Relaxed crystal structures

PtWSe3 (R-3m), relaxed in r2SCAN+rVV10:
{"group": "R-3m", "cell": {"a": 3.398, "c": 64.994}, "sites": [["Pt", "6c", 0, 0, 0.1524], ["W", "6c", 0, 0, 0.2834], ["Se", "6c", 0, 0, 0.3581], ["Se", "6c", 0, 0, 0.4083], ["Se", "6c", 0, 0, 0.4642]]}

PtWSe3 (P312), relaxed in r2SCAN+rVV10:
{"group": "P312", "cell": {"a": 6.561, "c": 33.215}, "sites": [["Se", "6l", 0.3325, 0, 0.0391], ["Pt", "2g", 0, 0, 0.0732], ["Pt", "2h", "1/3", "2/3", 0.0725], ["Pt", "2i", "2/3", "1/3", 0.0725], ["Pt", "6l", 0.6646, 0.0001, 0.12], ["Se", "6l", 0.3306, 0, 0.1527], ["Se", "2g", 0, 0, 0.2511], ["Se", "6l", 0.5018, 0.0001, 0.2515], ["W", "2h", "1/3", "2/3", 0.3017], ["W", "6l", 0.8346, 0.1676, 0.3017], ["Se", "2g", 0, 0, 0.3521], ["Se", "6l", 0.5009, 0.0001, 0.3521], ["Se", "2h", "1/3", "2/3", 0.4496], ["Se", "6l", 0.8333, 0.1667, 0.4496], ["W", "1b", 0, 0, 0.5], ["W", "3k", 0.5, 0.5, 0.5]]}

PtWSe3 (Pm), relaxed in r2SCAN+rVV10:
{"group": "Pm", "cell": {"a": 7.262, "b": 3.416, "c": 9.293, "beta": 108.47}, "sites": [["W", "1a", 0.3113, 0, 0.009], ["Pt", "1b", 0.6635, 0.5, 1.1221], ["W", "1a", 0.0992, 0, 0.6932], ["Pt", "1b", 0.9091, 0.5, 0.4357], ["Se", "1a", 0.5699, 0, 0.9065], ["Se", "1b", 0.3725, 0.5, 0.2176], ["Se", "1a", 0.9301, 0, 0.2397], ["Se", "1b", 0.0371, 0.5, 0.8894], ["Se", "1a", 0.7516, 0, 0.5565], ["Se", "1b", 0.2739, 0.5, 0.5873]]}

TaReSe3 (Pm), no spin, relaxed in r2SCAN+rVV10:
{"group": "Pm", "cell": {"a": 6.31, "b": 3.464, "c": 9.114, "beta": 103.31}, "sites": [["Ta", "1a", 0.3113, 0, 0.009], ["Re", "1b", 0.6465, 0.5, 0.9854], ["Ta", "1a", 0.0793, 0, 0.6158], ["Re", "1b", 0.8721, 0.5, 0.3888], ["Se", "1a", 0.5023, 0, 0.7974], ["Se", "1b", 0.4783, 0.5, 0.205], ["Se", "1a", 0.9403, 0, 0.1572], ["Se", "1b", 0.0038, 0.5, 0.8418], ["Se", "1a", 0.6897, 0, 0.504], ["Se", "1b", 0.2653, 0.5, 0.4869]]}

PtWSe3 (P-1), relaxed in r2SCAN+rVV10:
{"group": "P-1", "cell": {"a": 5.656, "b": 6.542, "c": 46.863, "alpha": 89.83, "beta": 90.44, "gamma": 89.9}, "sites": [["Se", "2i", -0.0006, 0.2508, -0.0001], ["Pt", "2i", 0.2441, -0.0002, 0.0256], ["Pt", "2i", 0.7439, 0.4999, 0.0236], ["Se", "2i", 0.503, 0.249, 0.049], ["Se", "2i", 0.5047, 0.7508, 0.0492], ["Pt", "2i", 0.7665, 0.0002, 0.0722], ["Pt", "2i", 0.2669, 0.4999, 0.0753], ["Se", "2i", 0.0021, 0.2526, 0.0982], ["Se", "2i", 0.0067, 0.7491, 0.0982], ["Pt", "2i", 0.2332, -0.0019, 0.1263], ["Pt", "2i", 0.7373, 0.506, 0.1203], ["Se", "2i", 0.5087, 0.2486, 0.1452], ["Se", "2i", 0.5236, 0.7609, 0.1488], ["Pt", "2i", 0.8105, 0.0346, 0.164], ["Pt", "2i", 0.3013, 0.4842, 0.1729], ["Se", "2i", 0.0404, 0.2473, 0.1925], ["Se", "2i", 0.816, 0.0045, 0.253], ["Se", "2i", 0.8158, 0.5063, 0.253], ["Se", "2i", 0.3199, 0.2554, 0.2533], ["Se", "2i", 0.3171, 0.7552, 0.2527], ["W", "2i", 0.1527, 0.0041, 0.2887], ["W", "2i", 0.1526, 0.5051, 0.2887], ["W", "2i", 0.6545, 0.2548, 0.2889], ["W", "2i", 0.6519, 0.7546, 0.2889], ["Se", "2i", 0.8224, 0.0034, 0.3246], ["Se", "2i", 0.8223, 0.5042, 0.3246], ["Se", "2i", 0.3216, 0.2537, 0.3245], ["Se", "2i", 0.3209, 0.7537, 0.3245], ["Se", "2i", 0.16, 0.0025, 0.3938], ["Se", "2i", 0.16, 0.5025, 0.3938], ["Se", "2i", 0.66, 0.2525, 0.3938], ["Se", "2i", 0.6599, 0.7525, 0.3938], ["W", "2i", 0.8288, 0.0016, 0.4296], ["W", "2i", 0.8288, 0.5016, 0.4296], ["W", "2i", 0.3288, 0.2516, 0.4296], ["W", "2i", 0.3288, 0.7516, 0.4296], ["Se", "2i", 0.1646, 0.0009, 0.4654], ["Se", "2i", 0.1646, 0.5009, 0.4654], ["Se", "2i", 0.6646, 0.2509, 0.4654], ["Se", "2i", 0.6646, 0.7509, 0.4654]]}

PtWSe3 (P3), relaxed in r2SCAN+rVV10:
{"group": "P3", "cell": {"a": 6.56, "c": 33.869}, "sites": [["W", "1b", "1/3", "2/3", 0], ["W", "3d", 0.8338, 0.1663, 0], ["Se", "1a", 0, 0, 0.0496], ["Se", "3d", 0.5012, 0.0002, 0.0493], ["Se", "1a", 0, 0, 0.9504], ["Se", "3d", 0.499, 0.0002, 0.9507], ["Se", "3d", 0.3303, 0.0003, 0.1455], ["Pt", "1a", 0, 0, 0.179], ["Pt", "1b", "1/3", "2/3", 0.1773], ["Pt", "1c", "2/3", "1/3", 0.1775], ["Pt", "3d", 0.6634, -0.0002, 0.2246], ["Se", "3d", 0.3299, 0.0003, 0.257], ["Se", "1a", 0, 0, 0.3529], ["Se", "3d", 0.5019, 0.0001, 0.3533], ["W", "1b", "1/3", "2/3", 0.4026], ["W", "3d", 0.8347, 0.1677, 0.4025], ["Se", "1a", 0, 0, 0.452], ["Se", "3d", 0.501, 0.0001, 0.452], ["Se", "1b", "1/3", "2/3", 0.5478], ["Se", "3d", 0.8342, 0.1677, 0.5478], ["W", "1a", 0, 0, 0.5971], ["W", "3d", 0.501, -0.0004, 0.5972], ["Se", "1b", "1/3", "2/3", 0.6468], ["Se", "3d", 0.8352, 0.1686, 0.6464], ["Se", "3d", 0.665, -0.0026, 0.7429], ["Pt", "3d", 0.3346, 0.002, 0.7753], ["Pt", "1a", 0, 0, 0.8215], ["Pt", "1b", "1/3", "2/3", 0.8219], ["Pt", "1c", "2/3", "1/3", 0.8224], ["Se", "3d", 0.6686, -0.0004, 0.8543]]}

PtWSe3 (P3), relaxed in r2SCAN+rVV10:
{"group": "P3", "cell": {"a": 6.601, "c": 33.482}, "sites": [["Se", "3d", 0.3305, 0.0003, 0], ["Pt", "1a", 0, 0, 0.0381], ["Pt", "1b", "1/3", "2/3", 0.0372], ["Pt", "1c", "2/3", "1/3", 0.0374], ["Se", "3d", 0.6649, -0.0002, 0.0751], ["Se", "3d", 0.3341, 0.0001, 0.1541], ["Pt", "1a", 0, 0, 0.1838], ["Pt", "1b", "1/3", "2/3", 0.1844], ["Pt", "1c", "2/3", "1/3", 0.1845], ["Pt", "3d", 0.3315, -0.0002, 0.2312], ["Pt", "3d", 0.664, 0.0003, 0.2783], ["Se", "3d", 0.3299, -0.0003, 0.3078], ["Se", "1a", 0, 0, 0.406], ["Se", "3d", 0.5015, 0, 0.4064], ["W", "1b", "1/3", "2/3", 0.4561], ["W", "3d", 0.8344, 0.1673, 0.456], ["Se", "1a", 0, 0, 0.5058], ["Se", "3d", 0.5007, 0.0002, 0.5058], ["Se", "1b", "1/3", "2/3", 0.6026], ["Se", "3d", 0.8334, 0.1667, 0.6026], ["W", "1a", 0, 0, 0.6523], ["W", "3d", 0.5, 0, 0.6523], ["Se", "1b", "1/3", "2/3", 0.7021], ["Se", "3d", 0.8334, 0.1667, 0.7021], ["Se", "1a", 0, 0, 0.7989], ["Se", "3d", 0.5008, 0.0001, 0.7989], ["W", "1b", "1/3", "2/3", 0.8486], ["W", "3d", 0.8344, 0.1674, 0.8487], ["Se", "1a", 0, 0, 0.8986], ["Se", "3d", 0.5018, 0.0001, 0.8983]]}

PtWSe3 (P21), relaxed in r2SCAN+rVV10:
{"group": "P2_1", "cell": {"a": 6.377, "b": 5.559, "c": 12.691, "beta": 97.2}, "sites": [["Pt", "2a", 0.0063, 0, 0.0016], ["Pt", "2a", 0.4945, 0, 0.0016], ["W", "2a", 0.1247, 0.1519, 0.4997], ["W", "2a", 0.3747, 0.653, 0.4997], ["Se", "2a", 0.0911, 0.4852, 0.3644], ["Se", "2a", 0.159, 0.4832, 0.6348], ["Se", "2a", 0.2208, 0.7468, 0.883], ["Se", "2a", 0.2791, 0.7254, 0.1167], ["Se", "2a", 0.3417, 0.9871, 0.3649], ["Se", "2a", 0.4087, 0.9857, 0.6354]]}

PtWSe3 (P312), relaxed in r2SCAN+rVV10:
{"group": "P312", "cell": {"a": 6.557, "c": 33.616}, "sites": [["Se", "6l", 0.3323, 0.0004, 0.0443], ["Pt", "6l", 0.6652, -0.0003, 0.0775], ["Pt", "2g", 0, 0, 0.1237], ["Pt", "2h", "1/3", "2/3", 0.1248], ["Pt", "2i", "2/3", "1/3", 0.1246], ["Se", "6l", 0.331, 0.0003, 0.1569], ["Se", "2g", 0, 0, 0.2539], ["Se", "6l", 0.5022, 0.0002, 0.2542], ["W", "2h", "1/3", "2/3", 0.3038], ["W", "6l", 0.8348, 0.1677, 0.3039], ["Se", "2g", 0, 0, 0.3537], ["Se", "6l", 0.501, 0, 0.3536], ["Se", "2h", "1/3", "2/3", 0.4502], ["Se", "6l", 0.8333, 0.1667, 0.4502], ["W", "1b", 0, 0, 0.5], ["W", "3k", 0.5, 0.5, 0.5]]}

PtWSe3 (P21/c), relaxed in r2SCAN+rVV10:
{"group": "P2_1/c", "cell": {"a": 23.566, "b": 3.41, "c": 17.236, "beta": 111.31}, "sites": [["Pt", "4e", 0.0015, 0.2505, 0.0618], ["Pt", "4e", 0.0343, 0.7502, 0.6871], ["Pt", "4e", 0.1205, 0.2421, 0.5759], ["W", "4e", 0.3498, -0.0005, 0.7563], ["W", "4e", 0.3501, 0.002, 0.0894], ["W", "4e", 0.3505, 0.5048, 0.9234], ["Se", "4e", 0.066, 0.2508, 0.7966], ["Se", "4e", 0.105, 0.7421, 0.4691], ["Se", "4e", 0.1368, 0.7415, 0.6819], ["Se", "4e", 0.2753, 0.0028, 0.1635], ["Se", "4e", 0.275, 0.5021, 0.9971], ["Se", "4e", 0.2756, 0.0063, 0.832], ["Se", "4e", 0.4251, 0.004, 0.9051], ["Se", "4e", 0.4246, 0.499, 0.7385], ["Se", "4e", 0.425, 0.5022, 0.0722]]}
